Relaxed structures from a DFT study of these cases:
- MoO2Cl2 adsorbed on a full inhibitor layer of ethanol (bound by EtOH → C2H5O* + ½ H2; 6.7 per nm²) on bare TiN(100)
- the reaction [C2H5O]* + MoO2Cl2 → Cl* + [C2H5O]MoO2Cl at a full inhibitor layer of ethanol (bound by EtOH → C2H5O* + ½ H2; 6.7 per nm²) on bare TiN(100)
- MoO2Cl2 adsorbed on a full inhibitor layer of ethanol (bound by EtOH → C2H5O* + ½ H2; 6.7 per nm²), less one molecule per cell, on bare TiN(100)
- the reaction [C2H5O]* + MoO2Cl2 → Cl* + [C2H5O]MoO2Cl at a full inhibitor layer of ethanol (bound by EtOH → C2H5O* + ½ H2; 6.7 per nm²), less one molecule per cell, on bare TiN(100)

They can include metastable forms and reference structures, such as a clean host or a free molecule. Learned potentials proposed many of the starting structures, and made any amorphous part.

A slab (C24Cl2H60MoN80O14Ti80), relaxed in r2SCAN+rVV10 with the first 80 atoms held:
261
Lattice="13.3585 0 0 0 13.3585 0 0 0 27.5" pbc="T T F"
N 0 0 6
N 6.679 0 6
Ti 4.676 0.668 6
Ti 11.355 0.668 6
N 2.672 1.336 6
N 9.351 1.336 6
Ti 0.668 2.004 6
Ti 7.347 2.004 6
N 5.343 2.672 6
N 12.023 2.672 6
Ti 3.34 3.34 6
Ti 10.019 3.34 6
N 1.336 4.008 6
N 8.015 4.008 6
Ti 6.011 4.676 6
Ti 12.691 4.676 6
N 4.008 5.343 6
N 10.687 5.343 6
Ti 2.004 6.011 6
Ti 8.683 6.011 6
N 0 6.679 6
N 6.679 6.679 6
Ti 4.676 7.347 6
Ti 11.355 7.347 6
N 2.672 8.015 6
N 9.351 8.015 6
Ti 0.668 8.683 6
Ti 7.347 8.683 6
N 5.343 9.351 6
N 12.023 9.351 6
Ti 3.34 10.019 6
Ti 10.019 10.019 6
N 1.336 10.687 6
N 8.015 10.687 6
Ti 6.011 11.355 6
Ti 12.691 11.355 6
N 4.008 12.023 6
N 10.687 12.023 6
Ti 2.004 12.691 6
Ti 8.683 12.691 6
Ti 0 0 8.112
Ti 6.679 0 8.112
N 4.676 0.668 8.112
N 11.355 0.668 8.112
Ti 2.672 1.336 8.112
Ti 9.351 1.336 8.112
N 0.668 2.004 8.112
N 7.347 2.004 8.112
Ti 5.343 2.672 8.112
Ti 12.023 2.672 8.112
N 3.34 3.34 8.112
N 10.019 3.34 8.112
Ti 1.336 4.008 8.112
Ti 8.015 4.008 8.112
N 6.011 4.676 8.112
N 12.691 4.676 8.112
Ti 4.008 5.343 8.112
Ti 10.687 5.343 8.112
N 2.004 6.011 8.112
N 8.683 6.011 8.112
Ti 0 6.679 8.112
Ti 6.679 6.679 8.112
N 4.676 7.347 8.112
N 11.355 7.347 8.112
Ti 2.672 8.015 8.112
Ti 9.351 8.015 8.112
N 0.668 8.683 8.112
N 7.347 8.683 8.112
Ti 5.343 9.351 8.112
Ti 12.023 9.351 8.112
N 3.34 10.019 8.112
N 10.019 10.019 8.112
Ti 1.336 10.687 8.112
Ti 8.015 10.687 8.112
N 6.011 11.355 8.112
N 12.691 11.355 8.112
Ti 4.008 12.023 8.112
Ti 10.687 12.023 8.112
N 2.004 12.691 8.112
N 8.683 12.691 8.112
Ti 4.671 0.642 10.222
Ti 11.349 0.678 10.216
N 9.347 1.333 10.244
Ti 0.669 2.008 10.216
Ti 7.347 2.003 10.232
N 5.346 2.673 10.246
Ti 3.342 3.331 10.224
Ti 10.024 3.367 10.221
N 1.333 4.02 10.237
Ti 12.652 4.647 10.212
Ti 6.021 4.71 10.225
Ti 2.041 6.038 10.218
Ti 8.675 5.974 10.224
N 0.003 6.669 10.234
Ti 4.669 7.318 10.222
Ti 11.35 7.36 10.224
N 9.349 8.013 10.248
Ti 0.669 8.684 10.215
Ti 7.35 8.684 10.23
N 5.347 9.351 10.244
Ti 3.343 10.008 10.219
Ti 10.024 10.046 10.223
N 1.333 10.699 10.234
Ti 12.649 11.325 10.21
Ti 6.02 11.391 10.224
Ti 8.673 12.648 10.226
Ti 2.044 12.719 10.209
N 0.003 13.348 10.233
N 6.682 0.005 10.263
N 2.675 1.342 10.254
N 12.019 2.665 10.253
N 8.013 4.001 10.263
N 4.011 5.336 10.267
N 10.684 5.351 10.262
N 6.683 6.685 10.262
N 2.675 8.02 10.253
N 12.019 9.345 10.257
N 8.012 10.679 10.267
N 4.012 12.016 10.263
N 10.682 12.028 10.264
Ti 13.357 0.014 12.199
Ti 9.354 1.338 12.215
Ti 5.342 2.67 12.218
Ti 1.329 3.991 12.22
Ti 0 6.701 12.203
Ti 9.357 8.019 12.22
Ti 5.34 9.349 12.212
Ti 1.338 10.673 12.204
N 4.671 0.683 12.313
N 11.363 0.674 12.285
N 0.667 2 12.29
N 7.347 2 12.309
N 3.332 3.33 12.309
N 10.025 3.321 12.306
N 6.019 4.664 12.307
N 12.701 4.675 12.293
N 1.987 6.014 12.324
N 8.685 6.02 12.309
N 4.672 7.362 12.311
N 11.363 7.36 12.317
N 0.669 8.685 12.293
N 7.347 8.683 12.303
N 3.334 10.009 12.304
N 10.025 10.006 12.324
N 6.008 11.343 12.3
N 12.704 11.361 12.306
N 1.985 12.689 12.307
N 8.678 12.697 12.303
Ti 10.71 5.331 12.546
Ti 3.987 5.353 12.543
Ti 3.989 12.03 12.54
Ti 10.698 12.018 12.546
Ti 2.667 1.345 12.571
Ti 12.027 2.658 12.588
Ti 8.011 4 12.597
Ti 6.695 6.676 12.577
Ti 2.669 8.028 12.58
Ti 12.031 9.353 12.579
Ti 8.003 10.674 12.624
Ti 6.689 13.355 12.587
O 3.964 11.868 14.347
O 6.645 0.1 14.388
O 2.513 1.289 14.378
O 12.1 2.649 14.376
O 8.068 3.89 14.381
O 4.015 5.172 14.355
O 10.744 5.479 14.354
O 6.661 6.801 14.377
O 2.553 8.005 14.391
O 12.232 9.463 14.388
O 7.966 10.648 14.396
O 10.677 12.258 14.354
H 10.447 0.924 14.607
H 4.463 3.205 14.709
H 0.143 4.89 14.733
H 10.515 7.451 14.839
H 4.227 9.9 14.847
H 1.262 3.481 14.858
H 0.807 9.875 14.938
H 13.034 11.261 14.94
H 0.639 0.764 15.025
H 2.009 6.193 15.14
H 6.32 8.674 15.106
H 1.884 12.85 15.11
H 9.072 13.271 15.114
C 10.168 13.336 15.103
H 6.23 1.919 15.219
C 4.636 4.201 15.159
H 5.716 4.394 15.166
C 10.254 6.457 15.238
H 0.741 7.447 15.177
H 4.934 7.559 15.156
C 13.134 10.194 15.185
C 4.458 10.904 15.238
C 1.699 0.562 15.267
H 4.916 0.723 15.276
C 0.449 4.039 15.344
H 9.158 6.376 15.273
C 1.819 7.253 15.329
C 6.018 7.635 15.309
H 5.548 11.015 15.288
C 6 0.855 15.385
H 8.514 2.162 15.368
H 9.749 3.433 15.435
C 8.67 3.245 15.477
C 12.609 3.147 15.583
H 10.151 9.824 15.612
C 8.168 10.627 15.778
H 8.88 8.612 15.854
H 11.82 3.713 16.088
C 9.222 9.608 16.139
H 8.453 11.63 16.107
H 12.869 2.298 16.228
H 0.837 4.424 16.289
H 7.216 10.384 16.272
H 11.829 0.035 16.475
H 3.006 3.944 16.548
H 2.748 10.939 16.548
C 10.738 13.357 16.505
C 4.067 4.188 16.563
C 10.858 6.309 16.62
H 11.949 6.363 16.567
C 3.832 11.052 16.61
C 1.986 0.937 16.705
C 6.381 7.256 16.731
C 2.216 7.603 16.748
C 12.872 9.985 16.663
C 6.46 0.444 16.769
C 8.088 3.726 16.789
H 7.529 0.628 16.902
H 3.043 0.775 16.927
H 1.756 1.986 16.896
H 7.025 3.488 16.857
H 8.201 4.807 16.881
H 6.097 6.224 16.935
H 3.278 7.398 16.9
H 7.453 7.354 16.907
H 12.896 8.924 16.917
H 11.898 10.388 16.935
H 6.271 12.742 16.938
H 10.389 0.882 17.047
H 4.191 5.16 17.043
H 2.034 8.657 16.96
H 4.05 12.032 17.036
H 10.582 5.356 17.077
H 10.445 12.466 17.065
H 4.577 3.436 17.171
H 9.406 9.613 17.217
H 10.509 7.113 17.272
H 4.217 10.286 17.287
H 0.271 10.503 17.256
H 1.387 0.331 17.386
H 5.857 7.905 17.438
H 5.922 1.015 17.53
H 1.645 7.002 17.459
H 8.61 3.253 17.622
O 10.927 3.133 18.533
O 12.849 1.159 18.912
Cl 0.609 4.233 19.047
Mo 12.317 2.691 19.396
Cl 11.901 2.706 21.625

A slab (C24Cl2H60MoN80O14Ti80), relaxed in r2SCAN+rVV10 with the first 80 atoms held:
261
Lattice="13.3585 0 0 0 13.3585 0 0 0 27.5" pbc="T T F"
N 0 0 6
N 6.679 0 6
Ti 4.676 0.668 6
Ti 11.355 0.668 6
N 2.672 1.336 6
N 9.351 1.336 6
Ti 0.668 2.004 6
Ti 7.347 2.004 6
N 5.343 2.672 6
N 12.023 2.672 6
Ti 3.34 3.34 6
Ti 10.019 3.34 6
N 1.336 4.008 6
N 8.015 4.008 6
Ti 6.011 4.676 6
Ti 12.691 4.676 6
N 4.008 5.343 6
N 10.687 5.343 6
Ti 2.004 6.011 6
Ti 8.683 6.011 6
N 0 6.679 6
N 6.679 6.679 6
Ti 4.676 7.347 6
Ti 11.355 7.347 6
N 2.672 8.015 6
N 9.351 8.015 6
Ti 0.668 8.683 6
Ti 7.347 8.683 6
N 5.343 9.351 6
N 12.023 9.351 6
Ti 3.34 10.019 6
Ti 10.019 10.019 6
N 1.336 10.687 6
N 8.015 10.687 6
Ti 6.011 11.355 6
Ti 12.691 11.355 6
N 4.008 12.023 6
N 10.687 12.023 6
Ti 2.004 12.691 6
Ti 8.683 12.691 6
Ti 0 0 8.112
Ti 6.679 0 8.112
N 4.676 0.668 8.112
N 11.355 0.668 8.112
Ti 2.672 1.336 8.112
Ti 9.351 1.336 8.112
N 0.668 2.004 8.112
N 7.347 2.004 8.112
Ti 5.343 2.672 8.112
Ti 12.023 2.672 8.112
N 3.34 3.34 8.112
N 10.019 3.34 8.112
Ti 1.336 4.008 8.112
Ti 8.015 4.008 8.112
N 6.011 4.676 8.112
N 12.691 4.676 8.112
Ti 4.008 5.343 8.112
Ti 10.687 5.343 8.112
N 2.004 6.011 8.112
N 8.683 6.011 8.112
Ti 0 6.679 8.112
Ti 6.679 6.679 8.112
N 4.676 7.347 8.112
N 11.355 7.347 8.112
Ti 2.672 8.015 8.112
Ti 9.351 8.015 8.112
N 0.668 8.683 8.112
N 7.347 8.683 8.112
Ti 5.343 9.351 8.112
Ti 12.023 9.351 8.112
N 3.34 10.019 8.112
N 10.019 10.019 8.112
Ti 1.336 10.687 8.112
Ti 8.015 10.687 8.112
N 6.011 11.355 8.112
N 12.691 11.355 8.112
Ti 4.008 12.023 8.112
Ti 10.687 12.023 8.112
N 2.004 12.691 8.112
N 8.683 12.691 8.112
Ti 4.671 0.64 10.222
Ti 11.349 0.678 10.218
N 9.347 1.333 10.244
Ti 0.668 2.008 10.216
Ti 7.347 2.003 10.231
N 5.346 2.673 10.246
Ti 3.343 3.331 10.224
Ti 10.025 3.368 10.221
N 1.333 4.02 10.237
Ti 12.652 4.647 10.212
Ti 6.021 4.71 10.225
Ti 2.042 6.038 10.217
Ti 8.676 5.973 10.224
N 0.003 6.669 10.235
Ti 4.669 7.317 10.222
Ti 11.351 7.36 10.224
N 9.349 8.013 10.248
Ti 0.669 8.684 10.216
Ti 7.35 8.684 10.229
N 5.347 9.351 10.244
Ti 3.343 10.009 10.219
Ti 10.025 10.046 10.223
N 1.333 10.699 10.234
Ti 12.649 11.325 10.211
Ti 6.02 11.391 10.224
Ti 8.673 12.648 10.226
Ti 2.044 12.719 10.21
N 0.003 13.348 10.233
N 6.682 0.005 10.263
N 2.675 1.342 10.254
N 12.019 2.666 10.253
N 8.013 4 10.262
N 4.011 5.336 10.266
N 10.684 5.351 10.263
N 6.683 6.685 10.262
N 2.675 8.02 10.253
N 12.019 9.345 10.257
N 8.012 10.679 10.267
N 4.011 12.016 10.263
N 10.682 12.028 10.264
Ti 13.357 0.014 12.199
Ti 9.354 1.339 12.213
Ti 5.342 2.669 12.216
Ti 1.331 3.992 12.216
Ti 0 6.7 12.202
Ti 9.357 8.019 12.219
Ti 5.34 9.349 12.211
Ti 1.339 10.673 12.204
N 4.672 0.682 12.314
N 11.362 0.675 12.288
N 0.666 2.001 12.29
N 7.347 1.999 12.308
N 3.333 3.33 12.31
N 10.025 3.322 12.307
N 6.018 4.663 12.308
N 12.703 4.676 12.296
N 1.987 6.013 12.324
N 8.685 6.019 12.308
N 4.673 7.361 12.311
N 11.364 7.361 12.317
N 0.669 8.685 12.294
N 7.347 8.683 12.302
N 3.335 10.01 12.306
N 10.026 10.005 12.325
N 6.008 11.342 12.301
N 12.705 11.361 12.306
N 1.985 12.69 12.308
N 8.679 12.697 12.305
Ti 10.708 5.332 12.545
Ti 3.989 5.352 12.547
Ti 3.989 12.029 12.543
Ti 10.697 12.019 12.547
Ti 2.666 1.345 12.568
Ti 12.029 2.661 12.592
Ti 8.01 3.999 12.597
Ti 6.697 6.676 12.574
Ti 2.669 8.027 12.579
Ti 12.032 9.352 12.581
Ti 8.003 10.671 12.624
Ti 6.691 13.354 12.587
O 6.65 0.102 14.39
O 2.511 1.296 14.377
O 12.102 2.653 14.379
O 8.062 3.889 14.382
O 4.011 5.176 14.359
O 10.737 5.488 14.354
O 6.664 6.803 14.375
O 2.557 8.006 14.388
O 12.236 9.458 14.392
O 7.961 10.64 14.395
O 3.959 11.872 14.351
O 10.684 12.248 14.356
H 10.516 0.911 14.67
H 4.394 3.204 14.754
H 0.077 4.92 14.801
H 10.489 7.461 14.828
H 1.23 3.543 14.92
H 0.811 9.905 14.916
H 4.183 9.909 14.886
H 0.631 0.774 15.01
H 13.007 11.264 14.958
H 6.304 8.687 15.069
H 1.877 12.86 15.113
H 9.1 13.288 15.122
C 10.198 13.319 15.13
H 6.232 1.932 15.193
C 4.607 4.202 15.179
H 5.693 4.359 15.172
H 2.011 6.205 15.162
C 10.241 6.466 15.234
H 0.755 7.47 15.206
H 4.933 7.554 15.153
C 13.135 10.196 15.185
C 1.69 0.573 15.262
H 4.917 0.738 15.262
H 9.146 6.374 15.276
C 1.833 7.269 15.344
C 6.018 7.647 15.295
C 4.436 10.915 15.258
H 5.528 11.005 15.303
C 6.001 0.871 15.373
H 8.523 2.169 15.377
H 9.752 3.445 15.424
C 0.394 4.068 15.404
C 8.675 3.253 15.477
C 12.576 3.139 15.605
H 10.165 9.927 15.638
C 8.147 10.642 15.779
H 8.95 8.663 15.891
H 11.765 3.668 16.112
H 8.38 11.661 16.101
H 12.85 2.284 16.238
C 9.243 9.677 16.164
H 7.203 10.36 16.265
H 0.752 4.444 16.364
C 10.742 13.27 16.542
H 11.834 13.275 16.529
H 2.981 4.061 16.591
C 4.055 4.245 16.589
C 10.857 6.331 16.612
H 11.946 6.404 16.55
H 2.733 11.009 16.576
C 3.82 11.103 16.629
C 1.967 0.961 16.698
C 6.399 7.303 16.72
C 12.905 9.957 16.664
C 6.455 0.478 16.764
C 8.101 3.743 16.79
C 2.259 7.633 16.75
H 7.523 0.662 16.899
H 3.019 0.793 16.934
H 1.744 2.014 16.877
H 7.041 3.495 16.873
H 8.205 4.826 16.867
H 6.138 6.269 16.945
H 3.32 7.418 16.887
H 7.471 7.424 16.885
H 12.967 8.894 16.903
H 6.263 12.778 16.946
H 2.092 8.692 16.95
H 11.924 10.324 16.961
H 4.059 12.087 17.034
H 10.409 0.784 17.111
H 4.238 5.215 17.053
H 10.598 5.375 17.072
H 10.414 12.367 17.063
H 4.529 3.475 17.204
H 9.418 9.706 17.243
H 10.499 7.132 17.264
H 4.194 10.343 17.32
H 0.299 10.489 17.251
H 1.359 0.363 17.381
H 5.87 7.954 17.421
H 5.914 1.059 17.515
H 1.693 7.049 17.481
H 8.638 3.286 17.622
O 10.955 3.023 18.497
Cl 0.699 3.857 19.138
Cl 12.709 0.493 19.585
Mo 12.156 2.702 19.654
O 11.623 3.122 21.197

A slab (C24Cl2H60MoN80O14Ti80, net moment 0.5 μB), relaxed in r2SCAN+rVV10 with the first 80 atoms held:
261
Lattice="13.3585 0 0 0 13.3585 0 0 0 27.5" pbc="T T F"
N 0 0 6
N 6.679 0 6
Ti 4.676 0.668 6
Ti 11.355 0.668 6
N 2.672 1.336 6
N 9.351 1.336 6
Ti 0.668 2.004 6
Ti 7.347 2.004 6
N 5.343 2.672 6
N 12.023 2.672 6
Ti 3.34 3.34 6
Ti 10.019 3.34 6
N 1.336 4.008 6
N 8.015 4.008 6
Ti 6.011 4.676 6
Ti 12.691 4.676 6
N 4.008 5.343 6
N 10.687 5.343 6
Ti 2.004 6.011 6
Ti 8.683 6.011 6
N 0 6.679 6
N 6.679 6.679 6
Ti 4.676 7.347 6
Ti 11.355 7.347 6
N 2.672 8.015 6
N 9.351 8.015 6
Ti 0.668 8.683 6
Ti 7.347 8.683 6
N 5.343 9.351 6
N 12.023 9.351 6
Ti 3.34 10.019 6
Ti 10.019 10.019 6
N 1.336 10.687 6
N 8.015 10.687 6
Ti 6.011 11.355 6
Ti 12.691 11.355 6
N 4.008 12.023 6
N 10.687 12.023 6
Ti 2.004 12.691 6
Ti 8.683 12.691 6
Ti 0 0 8.112
Ti 6.679 0 8.112
N 4.676 0.668 8.112
N 11.355 0.668 8.112
Ti 2.672 1.336 8.112
Ti 9.351 1.336 8.112
N 0.668 2.004 8.112
N 7.347 2.004 8.112
Ti 5.343 2.672 8.112
Ti 12.023 2.672 8.112
N 3.34 3.34 8.112
N 10.019 3.34 8.112
Ti 1.336 4.008 8.112
Ti 8.015 4.008 8.112
N 6.011 4.676 8.112
N 12.691 4.676 8.112
Ti 4.008 5.343 8.112
Ti 10.687 5.343 8.112
N 2.004 6.011 8.112
N 8.683 6.011 8.112
Ti 0 6.679 8.112
Ti 6.679 6.679 8.112
N 4.676 7.347 8.112
N 11.355 7.347 8.112
Ti 2.672 8.015 8.112
Ti 9.351 8.015 8.112
N 0.668 8.683 8.112
N 7.347 8.683 8.112
Ti 5.343 9.351 8.112
Ti 12.023 9.351 8.112
N 3.34 10.019 8.112
N 10.019 10.019 8.112
Ti 1.336 10.687 8.112
Ti 8.015 10.687 8.112
N 6.011 11.355 8.112
N 12.691 11.355 8.112
Ti 4.008 12.023 8.112
Ti 10.687 12.023 8.112
N 2.004 12.691 8.112
N 8.683 12.691 8.112
Ti 4.671 0.642 10.222
Ti 11.349 0.678 10.216
N 9.347 1.333 10.245
Ti 0.669 2.008 10.216
Ti 7.347 2.003 10.232
N 5.346 2.673 10.246
Ti 3.342 3.331 10.224
Ti 10.024 3.367 10.22
N 1.333 4.02 10.238
Ti 12.653 4.647 10.212
Ti 6.021 4.71 10.225
Ti 2.041 6.037 10.218
Ti 8.676 5.974 10.224
N 0.003 6.669 10.234
Ti 4.669 7.318 10.222
Ti 11.35 7.36 10.224
N 9.349 8.013 10.249
Ti 0.669 8.683 10.216
Ti 7.35 8.684 10.23
N 5.347 9.351 10.244
Ti 3.343 10.008 10.219
Ti 10.024 10.046 10.223
N 1.333 10.699 10.234
Ti 12.649 11.325 10.21
Ti 6.021 11.391 10.224
Ti 8.673 12.648 10.226
Ti 2.044 12.719 10.209
N 0.003 13.348 10.233
N 6.682 0.005 10.263
N 2.675 1.342 10.254
N 12.019 2.666 10.253
N 8.013 4.001 10.263
N 4.011 5.336 10.267
N 10.684 5.351 10.263
N 6.683 6.685 10.262
N 2.675 8.02 10.253
N 12.019 9.345 10.257
N 8.012 10.679 10.267
N 4.012 12.016 10.263
N 10.682 12.028 10.264
Ti -0.001 0.015 12.199
Ti 9.354 1.338 12.215
Ti 5.342 2.671 12.219
Ti 1.329 3.991 12.22
Ti 0.001 6.701 12.203
Ti 9.357 8.019 12.22
Ti 5.341 9.349 12.212
Ti 1.339 10.673 12.204
N 4.672 0.683 12.313
N 11.363 0.674 12.284
N 0.667 2.001 12.289
N 7.347 2 12.308
N 3.333 3.33 12.308
N 10.025 3.322 12.305
N 6.019 4.664 12.307
N 12.701 4.675 12.292
N 1.987 6.015 12.324
N 8.685 6.02 12.308
N 4.673 7.362 12.311
N 11.364 7.36 12.316
N 0.669 8.685 12.293
N 7.347 8.683 12.303
N 3.334 10.01 12.304
N 10.026 10.006 12.324
N 6.008 11.343 12.3
N 12.704 11.361 12.305
N 1.985 12.69 12.307
N 8.678 12.697 12.302
Ti 10.71 5.331 12.546
Ti 3.987 5.354 12.544
Ti 3.989 12.03 12.54
Ti 10.699 12.018 12.547
Ti 2.667 1.345 12.572
Ti 12.027 2.658 12.588
Ti 8.012 4 12.599
Ti 6.696 6.677 12.577
Ti 2.669 8.029 12.58
Ti 12.031 9.353 12.58
Ti 8.003 10.674 12.625
Ti 6.69 13.355 12.588
O 3.965 11.868 14.346
O 6.645 0.101 14.388
O 2.513 1.288 14.377
O 12.101 2.651 14.375
O 8.069 3.89 14.381
O 4.015 5.171 14.354
O 10.744 5.48 14.353
O 6.66 6.802 14.376
O 2.555 8.007 14.389
O 12.234 9.464 14.387
O 7.966 10.648 14.395
O 10.675 12.26 14.353
H 10.447 0.925 14.61
H 4.462 3.205 14.71
H 0.142 4.892 14.736
H 10.512 7.451 14.84
H 4.227 9.9 14.849
H 1.262 3.484 14.86
H 0.808 9.878 14.937
H 13.034 11.262 14.942
H 0.638 0.764 15.025
H 2.011 6.197 15.142
H 6.321 8.675 15.106
H 1.884 12.85 15.111
H 9.071 13.272 15.115
C 10.167 13.337 15.105
H 6.231 1.92 15.219
C 4.635 4.201 15.16
H 5.715 4.393 15.168
C 10.255 6.456 15.24
H 0.744 7.452 15.178
H 4.933 7.561 15.155
C 13.135 10.195 15.186
C 4.458 10.905 15.24
C 1.698 0.561 15.268
H 4.916 0.725 15.277
C 0.448 4.041 15.347
H 9.159 6.372 15.277
C 1.822 7.257 15.33
C 6.017 7.636 15.309
H 5.548 11.016 15.289
C 6 0.857 15.385
H 8.515 2.164 15.372
H 9.749 3.435 15.438
C 8.67 3.247 15.48
C 12.609 3.147 15.584
H 10.151 9.823 15.614
C 8.169 10.627 15.778
H 8.879 8.612 15.855
H 11.818 3.71 16.089
C 9.221 9.607 16.14
H 8.454 11.629 16.107
H 12.87 2.297 16.228
H 0.833 4.425 16.292
H 7.216 10.385 16.271
H 11.828 0.032 16.478
H 3.003 3.947 16.55
H 2.748 10.94 16.548
C 10.737 13.355 16.507
C 4.065 4.189 16.564
C 10.864 6.308 16.621
H 11.954 6.367 16.564
C 3.832 11.054 16.611
C 1.986 0.939 16.705
C 6.379 7.257 16.731
C 2.222 7.61 16.747
C 12.874 9.983 16.663
C 6.461 0.445 16.769
C 8.086 3.73 16.79
H 7.529 0.628 16.902
H 3.042 0.775 16.927
H 1.757 1.988 16.897
H 7.024 3.492 16.859
H 8.201 4.811 16.88
H 6.095 6.225 16.935
H 3.283 7.403 16.898
H 7.451 7.354 16.908
H 12.901 8.922 16.917
H 11.899 10.383 16.937
H 6.27 12.743 16.938
H 4.19 5.16 17.045
H 2.04 8.663 16.959
H 4.05 12.034 17.036
H 10.389 0.879 17.051
H 10.591 5.355 17.079
H 10.442 12.464 17.066
H 4.574 3.437 17.172
H 9.405 9.612 17.218
H 10.514 7.112 17.273
H 4.216 10.288 17.289
H 0.272 10.502 17.257
H 1.385 0.335 17.388
H 5.856 7.906 17.438
H 5.923 1.016 17.53
H 1.651 7.009 17.459
H 8.61 3.261 17.624
O 10.897 3.106 18.506
O 12.826 1.11 18.898
Cl 0.591 4.186 19.047
Mo 12.285 2.645 19.373
Cl 11.876 2.686 21.609
